Relaxed structures from a DFT study of Mn in place of Ti at the head-to-tail 90° domain wall on (101) in tetragonal PbTiO3

They can include metastable forms and reference structures, such as a clean host or a free molecule. Learned potentials proposed many of the starting structures, and made any amorphous part.

The defect with the wall at one place (MnO156Pb52Ti51, net moment 3 μB), relaxed in r2SCAN+rVV10:
260
Lattice="5.7218 7.7498 0 -5.7218 7.7498 0 3.3436 -0.0001 37.0891" pbc="T T T"
O -4.173 5.813 0.396
O 1.549 5.813 0.396
O -4.173 9.688 0.396
O 1.549 9.687 0.396
O -1.302 1.938 0.455
O -1.302 5.813 0.455
O -1.302 9.688 0.455
O -1.302 13.563 0.455
O 0.146 3.876 1.823
O 0.146 7.751 1.823
O 5.868 7.751 1.823
O 0.146 11.626 1.823
Ti -0.046 1.939 2.084
Ti -0.046 5.814 2.084
Ti -0.046 9.689 2.084
Ti -0.046 13.564 2.084
Pb 2.716 3.877 2.217
Pb -3.006 7.752 2.217
Pb 2.716 7.752 2.217
Pb 2.716 11.627 2.217
O 1.494 1.939 3.261
O -1.366 5.814 3.275
O 1.494 5.814 3.261
O 4.355 5.814 3.275
O -1.367 9.689 3.275
O 1.494 9.689 3.261
O 4.355 9.689 3.275
O 1.493 13.564 3.261
O 2.806 3.877 4.681
O -2.916 7.752 4.681
O 2.806 7.752 4.681
O 2.806 11.627 4.681
Ti -3.167 5.815 4.952
Ti 2.555 5.815 4.952
Ti -3.167 9.69 4.952
Ti 2.555 9.69 4.952
Pb -0.423 3.878 5.067
Pb -0.423 7.753 5.067
Pb 5.299 7.753 5.067
Pb -0.423 11.627 5.067
O 1.245 1.94 6.128
O -1.609 5.815 6.125
O 1.245 5.815 6.128
O 4.113 5.815 6.125
O -1.608 9.689 6.125
O 1.245 9.69 6.128
O 4.113 9.69 6.125
O 1.245 13.565 6.128
O -0.307 3.878 7.551
O -0.307 7.752 7.551
O 5.414 7.753 7.551
O -0.307 11.627 7.551
Ti -0.566 1.941 7.816
Ti -0.566 5.815 7.816
Ti -0.566 9.69 7.816
Ti -0.566 13.565 7.816
Pb 2.176 3.878 7.936
Pb -3.546 7.753 7.937
Pb 2.176 7.753 7.936
Pb 2.176 11.628 7.937
O 1.003 1.94 8.984
O -1.872 5.815 8.998
O 1.002 5.815 8.985
O 3.85 5.815 8.997
O -1.873 9.69 8.996
O 1.003 9.69 8.984
O 3.849 9.691 8.996
O 1.002 13.565 8.985
O 2.297 3.878 10.415
O -3.427 7.752 10.415
O 2.297 7.753 10.415
O 2.295 11.628 10.415
Ti 2.044 1.941 10.679
Ti 2.045 5.816 10.681
Ti 2.044 9.69 10.679
Ti 2.044 13.565 10.681
Pb -0.94 3.881 10.8
Pb -0.94 7.75 10.8
Pb 4.782 7.753 10.799
Pb -0.94 11.628 10.799
O 0.727 1.942 11.853
O -2.119 5.815 11.858
O 0.729 5.816 11.856
O 3.605 5.815 11.856
O -2.116 9.688 11.852
O 0.727 9.689 11.853
O 3.606 9.693 11.852
O 0.726 13.566 11.854
O -0.812 3.882 13.273
O -0.813 7.749 13.273
O 4.908 7.754 13.272
O -0.814 11.627 13.273
Ti -1.029 9.688 13.546
Ti 4.693 9.692 13.546
Pb 1.711 3.879 13.636
Ti -1.031 5.815 13.556
Ti 4.692 5.815 13.55
Pb -4.011 7.753 13.633
Pb 1.711 7.75 13.636
Pb 1.711 11.626 13.633
O 0.517 1.946 14.684
O -2.367 5.815 14.743
O 0.521 5.816 14.7
O 3.36 5.815 14.744
O -2.367 9.685 14.732
O 0.517 9.684 14.684
O 3.355 9.695 14.732
O 0.515 13.565 14.688
O 1.88 3.883 16.104
O 1.881 7.746 16.104
O -3.862 7.751 16.099
O 1.86 11.628 16.098
Ti 1.902 1.939 16.361
Ti 1.908 5.814 16.368
Ti 1.901 9.688 16.36
Ti 1.883 13.563 16.366
Pb -0.957 3.876 16.492
Pb -0.957 7.749 16.492
Pb 4.78 7.766 16.476
Pb -0.942 11.609 16.476
O 0.429 1.934 17.529
O -2.431 5.814 17.528
O 0.445 5.814 17.54
O -2.41 9.694 17.519
O 0.429 9.694 17.529
O 3.312 9.686 17.519
O 3.337 5.814 17.559
O 0.408 13.564 17.554
O -0.934 3.876 18.927
O 4.768 7.72 18.919
O -0.934 7.751 18.927
O -0.954 11.658 18.92
Mn 4.89 5.812 19.069
Ti -0.725 5.812 19.206
Ti -0.746 9.681 19.194
Ti 4.977 9.693 19.194
Pb 2.254 3.87 19.302
Pb -3.567 7.695 19.317
Pb 2.254 7.753 19.302
Pb 2.156 11.677 19.317
O 3.468 5.813 20.317
O 0.484 13.563 20.263
O 0.575 1.919 20.371
O -2.29 5.813 20.363
O 0.592 5.813 20.381
O -2.28 9.686 20.358
O 0.575 9.706 20.371
O 3.442 9.69 20.358
O 2.145 3.871 21.771
O -3.592 7.731 21.768
O 2.146 7.753 21.771
O 2.129 11.642 21.768
Ti 2.394 1.929 22.043
Ti 2.394 5.811 22.029
Ti 2.394 9.693 22.043
Pb 5.365 7.7 22.102
Pb -0.357 11.671 22.103
Ti 2.429 13.561 22.079
Pb -0.336 3.855 22.171
Pb -0.335 7.767 22.171
O 0.834 1.936 23.209
O -1.993 5.811 23.246
O 0.856 5.812 23.218
O 3.711 5.811 23.197
O -2.023 9.671 23.22
O 0.834 9.687 23.209
O 3.699 9.701 23.22
O 0.834 13.561 23.195
O -0.458 3.872 24.642
O 5.251 7.744 24.631
O -0.458 7.75 24.642
O -0.47 11.628 24.631
Ti -0.203 5.811 24.906
Ti 5.512 5.811 24.899
Ti -0.205 9.699 24.894
Ti 5.517 9.672 24.893
Pb 2.771 3.872 25.02
Pb 2.771 7.749 25.02
Pb -2.947 7.758 25.039
Pb 2.775 11.613 25.039
O 1.1 1.925 26.077
O -1.765 5.811 26.084
O 1.103 5.811 26.087
O 3.945 5.811 26.067
O -1.774 9.687 26.073
O 1.1 9.697 26.077
O 3.947 9.685 26.073
O 1.098 13.561 26.076
O 2.645 3.872 27.497
O -3.072 7.748 27.504
O 2.645 7.749 27.497
O 2.65 11.623 27.505
Ti 2.905 1.938 27.766
Ti 2.9 5.811 27.761
Ti 2.905 9.683 27.766
Ti 2.909 13.561 27.769
Pb 0.16 3.871 27.883
Pb 5.882 7.747 27.886
Pb 0.16 7.75 27.883
Pb 0.161 11.624 27.886
O 1.337 1.936 28.935
O 1.336 5.811 28.934
O 4.208 5.811 28.939
O -1.511 9.689 28.945
O 1.337 9.686 28.935
O 4.211 9.682 28.945
O 1.337 13.561 28.936
O -1.51 5.811 28.951
O 0.034 3.873 30.362
O 0.034 7.749 30.362
O 5.757 7.748 30.363
O 0.035 11.624 30.363
Ti 0.288 5.811 30.626
Ti 6.012 5.811 30.628
Ti 0.289 9.686 30.627
Ti 6.011 9.686 30.627
Pb 3.27 3.875 30.747
Pb -2.451 7.749 30.748
Pb 3.27 7.747 30.747
Pb 3.27 11.623 30.748
O 1.599 1.936 31.806
O -1.277 5.811 31.8
O 1.598 5.811 31.804
O 4.444 5.811 31.798
O -1.277 9.687 31.799
O 1.599 9.686 31.806
O 4.444 9.685 31.799
O 1.599 13.561 31.807
O 3.141 3.874 33.225
O -2.58 7.749 33.225
O 3.141 7.749 33.225
O 3.142 11.624 33.225
Ti 3.384 1.937 33.491
Ti 3.384 5.812 33.491
Ti 3.384 9.686 33.491
Ti 3.384 13.562 33.491
Pb 0.649 3.875 33.603
Pb 0.649 7.749 33.603
Pb 6.371 7.75 33.604
Pb 0.649 11.624 33.604
O 1.823 1.937 34.658
O -1.022 5.812 34.673
O 1.823 5.812 34.657
O 4.7 5.812 34.673
O -1.022 9.687 34.673
O 1.823 9.686 34.658
O 4.699 9.686 34.673
O 1.823 13.562 34.658
O 0.503 3.875 36.069
O 0.503 7.75 36.069
O 6.225 7.75 36.069
O 0.504 11.625 36.069
Pb 3.66 3.876 36.438
Ti 0.681 5.813 36.351
Ti 6.404 5.813 36.351
Pb -2.062 7.751 36.438
Pb 3.66 7.751 36.438
Ti 0.682 9.688 36.351
Ti 6.403 9.688 36.351
Pb 3.66 11.626 36.438

The defect with the wall at one place (MnO156Pb52Ti51, net moment 3 μB), relaxed in r2SCAN+rVV10:
260
Lattice="5.7218 7.7498 0 -5.7218 7.7498 0 3.1135 -0.0001 37.0891" pbc="T T T"
O 1.335 1.938 0.395
O 1.335 5.813 0.395
O 1.335 9.688 0.395
O 1.335 13.563 0.395
O -1.516 5.813 0.453
O 4.206 5.813 0.453
O -1.516 9.688 0.453
O 4.206 9.688 0.453
O -0.067 3.876 1.821
O -0.067 7.751 1.821
O 5.655 7.751 1.821
O -0.067 11.626 1.821
Ti -0.26 1.939 2.079
Ti -0.26 5.814 2.079
Ti -0.26 9.689 2.079
Ti -0.26 13.564 2.079
Pb 2.5 3.877 2.21
Pb -3.221 7.752 2.21
Pb 2.5 7.752 2.21
Pb 2.5 11.627 2.21
O 1.281 1.939 3.258
O -1.579 5.814 3.272
O 1.28 5.814 3.258
O 4.143 5.814 3.272
O -1.579 9.688 3.272
O 1.28 9.688 3.258
O 4.143 9.689 3.272
O 1.281 13.563 3.258
O 2.595 3.877 4.677
O -3.127 7.752 4.677
O 2.595 7.752 4.677
O 2.595 11.627 4.677
Ti -3.379 5.814 4.946
Ti 2.343 5.814 4.946
Ti -3.379 9.689 4.946
Ti 2.343 9.689 4.946
Pb -0.635 3.877 5.059
Pb -0.635 7.752 5.059
Pb 5.087 7.752 5.059
Pb -0.635 11.627 5.059
O 1.035 1.94 6.125
O -1.819 5.814 6.12
O 1.035 5.814 6.125
O 3.903 5.814 6.12
O -1.819 9.689 6.12
O 1.035 9.689 6.125
O 3.903 9.689 6.12
O 1.035 13.564 6.125
O -0.515 3.877 7.546
O -0.515 7.752 7.546
O 5.206 7.752 7.546
O -0.515 11.627 7.546
Ti -0.775 1.94 7.808
Ti -0.775 5.815 7.808
Ti 4.946 5.815 7.808
Ti -0.776 9.69 7.808
Pb 1.967 3.878 7.929
Pb -3.755 7.752 7.929
Pb 1.967 7.752 7.929
Pb 1.967 11.628 7.929
O 0.793 1.94 8.98
O -2.08 5.815 8.991
O 0.793 5.815 8.981
O 3.642 5.815 8.991
O -2.08 9.69 8.99
O 0.793 9.69 8.98
O 3.642 9.69 8.99
O 0.793 13.565 8.98
O 2.09 3.877 10.41
O -3.633 7.752 10.409
O 2.089 7.753 10.41
O 2.089 11.628 10.409
Ti 1.832 1.94 10.671
Ti 1.831 5.815 10.673
Ti 1.831 9.69 10.671
Ti 1.831 13.565 10.672
Pb -1.149 3.879 10.789
Pb -1.149 7.751 10.789
Pb 4.572 7.752 10.79
Pb -1.15 11.628 10.79
O 0.521 1.941 11.849
O -2.325 5.815 11.847
O 3.397 5.815 11.846
O -2.323 9.688 11.842
O 0.521 9.689 11.849
O 3.399 9.692 11.842
O 0.523 5.815 11.853
O 0.521 13.565 11.85
O -1.023 3.881 13.27
O -1.023 7.749 13.27
O 4.694 7.753 13.271
O -1.027 11.626 13.272
Ti -1.268 5.815 13.538
Ti 4.452 5.815 13.539
Ti -1.266 9.687 13.532
Ti 4.456 9.692 13.532
Pb 1.473 3.876 13.643
Pb -4.251 7.75 13.644
Pb 1.473 7.754 13.643
Pb 1.471 11.629 13.644
O 0.296 1.946 14.695
O -2.59 5.815 14.716
O 0.297 5.815 14.714
O 3.134 5.815 14.722
O -2.588 9.684 14.71
O 0.296 9.684 14.695
O 3.134 9.696 14.71
O 0.289 13.565 14.703
O 1.627 3.883 16.114
O -4.118 7.749 16.111
O 1.627 7.746 16.114
O 1.604 11.63 16.111
Ti 1.459 1.939 16.382
Ti 1.462 5.814 16.379
Ti 1.458 9.688 16.382
Ti 1.437 13.563 16.396
Pb 4.228 3.859 16.47
Pb -1.515 7.748 16.483
Pb 4.228 7.767 16.47
Pb 4.207 11.628 16.483
O -2.779 5.814 17.521
O -2.755 9.694 17.512
O 2.966 9.685 17.512
O 0.081 1.933 17.561
O 0.096 5.814 17.568
O 2.994 5.814 17.556
O 0.081 9.696 17.561
O 0.057 13.563 17.594
O 4.352 3.907 18.934
O 4.352 7.721 18.933
O -1.348 7.751 18.937
O 4.373 11.626 18.937
Mn 4.462 5.812 19.072
Ti -1.165 5.812 19.207
Ti -1.185 9.678 19.195
Ti 4.537 9.695 19.196
Pb 1.817 3.875 19.31
Pb -4.015 7.698 19.332
Pb 1.818 7.749 19.31
Pb 1.708 11.673 19.332
O 3.036 5.813 20.313
O 5.773 5.813 20.29
O 3.009 1.933 20.363
O 0.157 5.813 20.388
O 0.14 9.708 20.381
O 3.009 9.693 20.363
O 5.862 9.668 20.381
O 3.002 13.563 20.37
O 1.711 3.872 21.771
O 7.415 7.732 21.773
O 1.711 7.752 21.771
O 1.693 11.641 21.774
Ti 1.957 1.93 22.047
Ti 1.955 5.812 22.032
Ti 1.957 9.693 22.047
Pb 4.929 7.698 22.098
Pb -0.793 11.674 22.098
Ti 1.991 13.561 22.082
Pb -0.772 3.854 22.167
Pb -0.772 7.769 22.167
O 3.262 1.922 23.223
O 0.423 5.812 23.222
O 3.275 5.812 23.197
O 6.122 5.812 23.204
O 0.4 9.685 23.215
O 3.262 9.701 23.224
O 6.122 9.689 23.215
O 3.292 13.561 23.249
O 4.813 3.878 24.637
O -0.898 7.75 24.645
O 4.813 7.745 24.637
O 4.824 11.623 24.645
Ti -0.642 5.811 24.908
Ti 5.075 5.811 24.901
Ti -0.643 9.699 24.895
Ti 5.079 9.673 24.895
Pb 2.334 3.872 25.021
Pb 2.334 7.75 25.021
Pb -3.384 7.759 25.039
Pb 2.338 11.613 25.039
O 3.507 1.937 26.076
O 0.662 5.811 26.09
O 3.505 5.811 26.069
O 6.38 5.811 26.082
O 0.66 9.696 26.081
O 3.507 9.686 26.076
O 6.381 9.676 26.081
O 3.517 13.561 26.087
O 2.204 3.873 27.5
O 2.204 7.749 27.5
O 7.93 7.749 27.508
O 2.209 11.624 27.508
Ti 2.464 1.938 27.766
Ti 2.46 5.811 27.761
Ti 2.464 9.684 27.766
Ti 2.468 13.561 27.769
Pb -0.28 3.871 27.882
Pb 5.442 7.747 27.885
Pb -0.28 7.751 27.882
Pb -0.279 11.625 27.885
O 3.77 1.939 28.948
O 0.894 5.811 28.936
O 3.766 5.811 28.942
O 6.617 5.811 28.939
O 0.895 9.686 28.938
O 3.77 9.683 28.948
O 6.617 9.686 28.938
O 3.77 13.561 28.953
O 5.314 3.874 30.365
O -0.408 7.749 30.364
O 5.314 7.748 30.365
O 5.314 11.623 30.364
Ti -0.153 5.811 30.625
Ti 5.571 5.811 30.628
Ti -0.152 9.686 30.627
Ti 5.569 9.686 30.627
Pb 2.829 3.875 30.745
Pb -2.893 7.75 30.746
Pb 2.829 7.748 30.745
Pb 2.829 11.623 30.746
O 4.002 1.937 31.8
O 1.155 5.811 31.806
O 4.001 5.811 31.799
O 6.878 5.811 31.808
O 1.156 9.686 31.807
O 4.002 9.686 31.8
O 6.878 9.686 31.807
O 4.002 13.561 31.801
O 2.697 3.874 33.226
O 2.698 7.749 33.226
O 8.42 7.749 33.227
O 2.698 11.624 33.227
Ti 2.941 1.937 33.489
Ti 2.941 5.812 33.489
Ti 2.941 9.687 33.489
Ti 2.941 13.562 33.49
Pb 0.207 3.875 33.6
Pb 0.207 7.749 33.6
Pb 5.929 7.75 33.601
Pb 0.207 11.624 33.601
O 4.256 1.938 34.673
O 1.379 5.812 34.657
O 4.256 5.812 34.673
O 7.101 5.812 34.658
O 1.379 9.687 34.657
O 4.256 9.687 34.673
O 7.101 9.687 34.657
O 4.256 13.562 34.674
O 5.781 3.875 36.069
O 0.059 7.75 36.069
O 5.781 7.75 36.069
O 5.781 11.625 36.069
Ti 0.237 5.813 36.347
Ti 5.959 5.813 36.348
Ti 0.237 9.688 36.348
Ti 5.959 9.688 36.348
Pb 3.216 3.876 36.433
Pb -2.506 7.751 36.433
Pb 3.216 7.751 36.433
Pb 3.216 11.625 36.433

The defect with the wall at one place (MnO156Pb52Ti51, net moment 3 μB), relaxed in r2SCAN+rVV10:
260
Lattice="5.7218 7.7498 0 -5.7218 7.7498 0 2.8701 -0.0001 37.0891" pbc="T T T"
O 1.34 1.938 0.393
O 1.34 5.813 0.393
O 1.34 9.688 0.393
O 1.34 13.563 0.393
O -1.51 5.813 0.451
O 4.211 5.813 0.451
O -1.51 9.688 0.451
O 4.211 9.688 0.451
O -0.06 3.875 1.819
O -0.06 7.75 1.819
O 5.662 7.75 1.819
O -0.06 11.625 1.819
Ti -0.253 1.938 2.078
Ti -0.253 5.813 2.078
Ti -0.253 9.688 2.078
Ti -0.253 13.563 2.078
Pb 2.507 3.876 2.209
Pb -3.214 7.751 2.209
Pb 2.507 7.751 2.209
Pb 2.507 11.626 2.209
O 1.288 1.938 3.256
O -1.573 5.813 3.27
O 1.288 5.813 3.257
O 4.149 5.813 3.27
O -1.572 9.688 3.27
O 1.288 9.688 3.256
O 4.149 9.688 3.27
O 1.288 13.563 3.257
O 2.604 3.876 4.675
O -3.118 7.751 4.675
O 2.604 7.751 4.675
O 2.604 11.626 4.675
Ti -3.369 5.814 4.944
Ti 2.353 5.814 4.945
Ti -3.369 9.688 4.944
Ti 2.353 9.688 4.944
Pb -0.625 3.876 5.058
Pb -0.625 7.751 5.058
Pb 5.097 7.751 5.058
Pb -0.625 11.626 5.058
O 1.045 1.939 6.123
O -1.808 5.813 6.118
O 1.045 5.813 6.124
O 3.913 5.813 6.118
O -1.809 9.688 6.117
O 1.045 9.689 6.123
O 3.913 9.689 6.117
O 1.045 13.563 6.124
O -0.503 3.876 7.543
O -0.504 7.751 7.543
O 5.218 7.751 7.543
O -0.504 11.626 7.543
Ti -0.763 1.939 7.806
Ti -0.762 5.814 7.806
Ti -0.763 9.689 7.806
Ti -0.763 13.564 7.806
Pb 1.981 3.877 7.929
Pb -3.741 7.751 7.928
Pb 1.981 7.751 7.929
Pb 1.981 11.627 7.928
O 0.805 1.939 8.979
O -2.067 5.814 8.987
O 0.805 5.814 8.98
O 3.654 5.814 8.988
O -2.068 9.688 8.987
O 0.805 9.689 8.979
O 3.654 9.689 8.987
O 0.804 13.564 8.98
O 2.105 3.876 10.408
O -3.617 7.751 10.407
O 2.105 7.752 10.408
O 2.104 11.627 10.407
Ti 1.846 1.939 10.67
Ti 1.845 5.814 10.671
Ti 1.846 9.69 10.67
Ti 1.845 13.564 10.67
Pb -1.133 3.877 10.788
Pb -1.133 7.751 10.788
Pb 4.588 7.751 10.791
Pb -1.134 11.628 10.791
O -2.308 5.814 11.841
O 3.414 5.814 11.842
O -2.306 9.688 11.838
O 3.416 9.69 11.838
O 0.541 1.939 11.851
O 0.54 5.814 11.853
O 0.541 9.689 11.851
O 0.541 13.564 11.854
O -1.011 3.879 13.269
O -1.011 7.749 13.269
O 4.707 7.752 13.271
O -1.015 11.627 13.271
Ti -1.272 5.814 13.533
Ti 4.449 5.814 13.539
Ti -1.268 9.687 13.531
Ti 4.454 9.692 13.531
Pb 1.471 3.873 13.65
Pb -4.255 7.748 13.655
Pb 1.47 7.755 13.65
Pb 1.467 11.629 13.655
O 0.298 1.941 14.704
O -2.587 5.814 14.707
O 0.295 5.814 14.716
O 3.134 5.814 14.711
O -2.585 9.683 14.702
O 0.298 9.688 14.705
O 3.137 9.695 14.702
O 0.289 13.564 14.718
O 1.602 3.879 16.129
O -4.136 7.744 16.133
O 1.601 7.75 16.129
O 1.586 11.634 16.133
Ti 1.374 1.938 16.401
Ti 1.371 5.814 16.391
Ti 1.374 9.69 16.401
Ti 1.358 13.563 16.416
Pb 4.117 3.858 16.485
Pb -1.616 7.744 16.497
Pb 4.117 7.769 16.485
Pb 4.107 11.632 16.498
O -2.814 5.814 17.54
O -2.789 9.696 17.53
O 2.932 9.682 17.529
O 0.04 1.924 17.581
O 0.046 5.814 17.577
O 2.941 5.814 17.569
O 0.039 9.705 17.581
O 0.005 13.563 17.62
O 4.267 3.913 18.948
O 4.268 7.716 18.948
O -1.429 7.755 18.948
O 4.291 11.622 18.948
Mn 4.273 5.812 19.082
Ti -1.421 5.812 19.227
Ti -1.428 9.67 19.21
Ti 4.293 9.704 19.21
Pb 1.514 3.895 19.32
Pb 1.513 7.728 19.32
Pb 7.056 7.713 19.337
Pb 1.336 11.66 19.337
O 2.865 5.814 20.306
O 5.626 5.813 20.31
O 2.845 1.938 20.386
O -0.002 5.813 20.372
O -0.019 9.715 20.373
O 2.845 9.689 20.386
O 5.703 9.663 20.373
O 2.842 13.563 20.398
O 1.488 3.874 21.76
O 7.191 7.734 21.773
O 1.488 7.752 21.76
O 1.469 11.641 21.774
Ti 1.704 1.927 22.04
Ti 1.703 5.812 22.023
Ti 1.704 9.697 22.04
Pb 4.661 7.704 22.11
Pb -1.06 11.669 22.11
Ti 1.739 13.562 22.075
Pb -1.031 3.854 22.158
Pb -1.031 7.77 22.158
O 3.014 1.924 23.222
O 0.185 5.813 23.214
O 3.032 5.813 23.189
O 5.882 5.813 23.21
O 0.157 9.683 23.212
O 3.014 9.701 23.222
O 5.879 9.693 23.212
O 3.042 13.563 23.248
O 4.565 3.877 24.63
O -1.146 7.75 24.636
O 4.565 7.747 24.63
O 4.575 11.625 24.636
Ti -0.896 5.812 24.901
Ti 4.826 5.812 24.898
Ti -0.896 9.697 24.891
Ti 4.826 9.677 24.891
Pb 2.08 3.873 25.016
Pb -3.638 7.759 25.03
Pb 2.08 7.75 25.016
Pb 2.084 11.615 25.03
O 3.258 1.937 26.071
O 0.411 5.812 26.082
O 3.255 5.812 26.064
O 6.129 5.812 26.081
O 0.409 9.695 26.076
O 3.258 9.688 26.072
O 6.13 9.679 26.076
O 3.268 13.562 26.082
O 1.955 3.874 27.494
O 7.681 7.75 27.503
O 1.955 7.75 27.494
O 1.959 11.624 27.503
Ti 2.215 1.939 27.762
Ti 2.212 5.812 27.756
Ti 2.215 9.685 27.762
Ti 2.218 13.562 27.765
Pb -0.529 3.873 27.879
Pb 5.193 7.748 27.882
Pb -0.529 7.751 27.879
Pb -0.528 11.626 27.882
O 3.521 1.94 28.943
O 0.646 5.812 28.931
O 3.518 5.812 28.937
O 6.369 5.812 28.935
O 0.647 9.686 28.933
O 3.521 9.684 28.943
O 6.369 9.688 28.933
O 3.521 13.562 28.948
O 5.068 3.875 30.361
O 5.068 7.749 30.361
O -0.654 7.75 30.36
O 5.068 11.624 30.36
Ti -0.398 5.812 30.622
Ti 5.326 5.812 30.625
Ti -0.397 9.687 30.624
Ti 5.324 9.687 30.624
Pb 2.584 3.876 30.743
Pb 2.584 7.748 30.743
Pb -3.138 7.75 30.744
Pb 2.584 11.624 30.744
O 3.757 1.938 31.797
O 0.911 5.812 31.802
O 3.757 5.812 31.795
O 6.634 5.812 31.805
O 0.912 9.687 31.803
O 3.757 9.687 31.797
O 6.633 9.687 31.803
O 3.758 13.562 31.797
O 2.456 3.875 33.222
O 2.456 7.75 33.223
O 8.178 7.75 33.224
O 2.456 11.624 33.224
Ti 2.7 1.938 33.487
Ti 2.7 5.812 33.487
Ti 2.7 9.687 33.487
Ti 2.7 13.562 33.487
Pb -0.035 3.875 33.599
Pb -0.035 7.75 33.599
Pb 5.687 7.75 33.599
Pb -0.035 11.624 33.599
O 4.015 1.938 34.67
O 1.138 5.812 34.654
O 4.015 5.812 34.67
O 6.86 5.812 34.655
O 1.138 9.687 34.654
O 4.015 9.687 34.67
O 6.86 9.688 34.654
O 4.015 13.562 34.671
O 5.542 3.875 36.067
O -0.18 7.75 36.066
O 5.542 7.75 36.067
O 5.542 11.625 36.066
Ti -0.001 5.813 36.346
Ti 5.721 5.813 36.346
Ti -0.001 9.687 36.346
Ti 5.721 9.688 36.346
Pb 2.977 3.875 36.432
Pb -2.745 7.75 36.431
Pb 2.977 7.75 36.432
Pb 2.977 11.625 36.431
